Relaxed structures: Fd-3m YRh2(111) on P63/mmc Ti2AlC(0001)

1 cell of YRh2(111) on 3 of Ti2AlC(0001), with [1-10] along [1-100]; the film is strained by −0.1% and −0.1% in the plane and +0.2% along its normal. The learned potential PET-MAD placed the film on the substrate, for up to three pairs of terminations. DFT then relaxed up to 6 Å on each side of the interface, with the rest of the substrate held and the rest of the film rigid, and the same atoms of each slab alone.

The interface (6 Al, 6 C, 12 Rh, 12 Ti and 6 Y atoms), relaxed in r2SCAN+rVV10:
42
Lattice="0 5.2862 0 -4.578 -2.6431 0 0 0 38.4" pbc="T T F"
Ti -4.577 -0.884 7.096
Ti -3.051 1.76 7.096
Ti -1.525 4.403 7.096
C -3.05 -0.003 8.246
C -4.576 2.64 8.246
C -1.524 2.64 8.246
Ti -4.575 0.878 9.394
Ti -1.523 0.879 9.394
Ti -3.049 3.522 9.394
Al -1.526 -0.881 11.653
Al -3.052 1.762 11.653
Al 0 1.762 11.653
Ti -3.04 -1.754 13.919
Ti -1.524 0.866 13.919
Ti -0.011 3.529 13.92
C -3.037 -0.013 15.066
C -0.013 -0.006 15.063
C -1.52 2.658 15.063
Ti -3.048 1.762 16.137
Ti -4.576 -0.884 16.164
Ti -1.524 4.404 16.339
Al -3.84 0.461 18.48
Al -1.535 1.726 18.478
Al -3.781 3.09 18.477
Y -1.528 4.401 20.286
Rh -3.056 1.755 20.55
Y -0.003 1.754 21.356
Rh -2.296 0.438 22.817
Rh -4.577 1.759 22.819
Rh -2.293 3.075 22.814
Y -0.006 1.758 24.545
Rh -1.533 4.397 24.97
Y -3.062 1.753 25.525
Rh -3.038 -0.894 27.164
Rh -0.781 0.411 27.16
Rh -0.782 3.087 27.162
Y -3.061 1.748 28.806
Rh -0.008 1.747 29.254
Y -1.538 4.391 30.159
Rh -3.819 0.44 31.328
Rh -1.548 1.746 31.33
Rh -3.823 3.06 31.335

The strained slab of Fd-3m YRh2(111) alone (12 Rh and 6 Y atoms), relaxed in r2SCAN+rVV10:
18
Lattice="0 5.2862 0 -4.578 -2.6431 0 0 0 25.6" pbc="T T F"
Y -1.532 -0.873 7.163
Rh -3.061 1.766 7.638
Y -0.011 1.762 8.391
Rh -2.301 0.455 9.823
Rh -2.301 3.086 9.819
Rh -0.001 4.413 9.822
Y -0.009 1.772 11.561
Rh -1.538 -0.879 11.962
Y -3.065 1.768 12.531
Rh -3.04 -0.879 14.17
Rh -0.784 0.425 14.167
Rh -0.784 3.101 14.168
Y -3.064 1.763 15.813
Rh -0.011 1.762 16.26
Y -1.54 -0.88 17.165
Rh -3.822 0.454 18.334
Rh -1.551 1.76 18.336
Rh -3.826 3.074 18.341

The interface (6 Al, 6 C, 12 Rh, 12 Ti and 6 Y atoms), relaxed in r2SCAN+rVV10:
42
Lattice="0 5.2862 0 -4.578 -2.6431 0 0 0 40.32" pbc="T T F"
Al -4.572 -0.883 7.372
Al -3.046 1.76 7.372
Al -1.52 4.403 7.372
Ti -4.577 0.881 9.605
Ti -1.525 0.881 9.605
Ti -3.051 3.524 9.605
C -3.051 -0.001 10.768
C -4.577 2.642 10.768
C -1.525 2.642 10.768
Ti -4.577 -0.881 11.914
Ti -3.051 1.762 11.914
Ti -1.525 4.405 11.914
Al -3.052 -1.762 14.163
Al -1.526 0.881 14.163
Al 0 3.524 14.163
Ti -1.527 -0.88 16.425
Ti -3.054 1.764 16.45
Ti -0.002 1.764 16.395
C -3.055 0.001 17.576
C -0.004 0.003 17.575
C -1.526 2.643 17.575
Ti -3.104 -1.708 18.744
Ti -1.46 0.897 18.748
Ti -0.021 3.458 18.747
Rh -4.572 -0.894 20.736
Y -1.53 4.392 21.472
Rh -3.857 0.454 22.989
Rh -1.541 1.702 22.98
Rh -3.78 3.093 22.984
Y -1.527 4.395 24.618
Rh -3.053 1.749 25.135
Y -0.003 1.752 25.631
Rh -2.29 0.431 27.283
Rh -2.29 3.075 27.283
Rh -0.001 4.396 27.283
Y -0.002 1.753 28.901
Rh -1.528 4.395 29.512
Y -3.053 1.754 29.855
Rh -3.075 -0.895 31.593
Rh -0.742 0.447 31.59
Rh -0.748 3.049 31.589
Y -3.037 1.747 32.982

The strained slab of Fd-3m YRh2(111) alone (12 Rh and 6 Y atoms), relaxed in r2SCAN+rVV10:
18
Lattice="0 5.2862 0 -4.578 -2.6431 0 0 0 25.6" pbc="T T F"
Rh -0.002 1.748 6.758
Y -1.525 4.392 7.17
Rh -1.53 1.753 8.842
Rh -3.807 3.073 8.841
Rh -3.817 0.432 8.854
Y -1.526 4.395 10.436
Rh -3.055 1.748 10.99
Y -0.001 1.751 11.495
Rh -2.289 0.432 13.146
Rh -2.289 3.075 13.146
Rh 0 4.397 13.146
Y -0.001 1.754 14.764
Rh -1.527 4.396 15.375
Y -3.051 1.754 15.718
Rh -3.074 -0.894 17.457
Rh -0.74 0.448 17.453
Rh -0.747 3.05 17.452
Y -3.036 1.748 18.846

The interface (6 Al, 6 C, 12 Rh, 12 Ti and 6 Y atoms), relaxed in r2SCAN+rVV10:
42
Lattice="0 5.2862 0 -4.578 -2.6431 0 0 0 38.4" pbc="T T F"
Al -4.572 -0.883 6.687
Al -3.046 1.76 6.687
Al -1.52 4.403 6.687
Ti -4.577 0.881 8.92
Ti -1.525 0.881 8.92
Ti -3.051 3.524 8.92
C -3.051 -0.001 10.083
C -4.577 2.642 10.083
C -1.525 2.642 10.083
Ti -4.577 -0.881 11.229
Ti -3.051 1.762 11.229
Ti -1.525 4.405 11.229
Al -3.052 -1.762 13.478
Al -1.526 0.881 13.478
Al 0 3.524 13.478
Ti -4.56 -0.886 15.739
Ti -1.538 -0.883 15.735
Ti -3.053 1.754 15.75
C -3.048 -0.025 16.922
C -4.564 2.646 16.871
C -1.538 2.649 16.863
Ti -1.489 0.883 18.01
Ti -0.046 3.497 18.012
Ti -3.042 3.507 18.162
Rh -0.762 -0.43 19.987
Rh -0.784 2.214 20.296
Y -3.036 0.863 20.708
Rh -3.144 -1.774 21.096
Y -0.807 4.611 22.791
Rh -2.266 1.918 23.213
Y -3.818 -0.755 23.868
Rh -1.496 0.556 25.406
Rh -3.785 1.878 25.406
Rh -1.496 3.2 25.406
Y -3.786 -0.767 27.076
Rh -0.733 4.518 27.565
Y -2.259 1.875 28.103
Rh -4.56 -2.097 29.747
Rh -2.25 -0.783 29.741
Rh -4.549 0.564 29.744
Y -2.258 1.871 31.345
Rh -3.779 -0.768 31.798

The strained slab of Fd-3m YRh2(111) alone (12 Rh and 6 Y atoms), relaxed in r2SCAN+rVV10:
18
Lattice="0 5.2862 0 -4.578 -2.6431 0 0 0 25.6" pbc="T T F"
Y -0.698 4.538 6.752
Rh -3.002 0.576 8.169
Rh -0.682 1.895 8.177
Rh -2.987 3.246 8.174
Y -0.697 4.555 9.857
Rh -2.228 1.904 10.274
Y -3.754 -0.739 10.865
Rh -1.464 0.585 12.451
Rh -3.753 1.907 12.451
Rh -1.464 3.228 12.451
Y -3.753 -0.738 14.121
Rh -0.7 4.547 14.61
Y -2.226 1.904 15.148
Rh -4.528 -2.068 16.792
Rh -2.217 -0.754 16.786
Rh -4.516 0.593 16.789
Y -2.225 1.9 18.39
Rh -3.746 -0.739 18.843
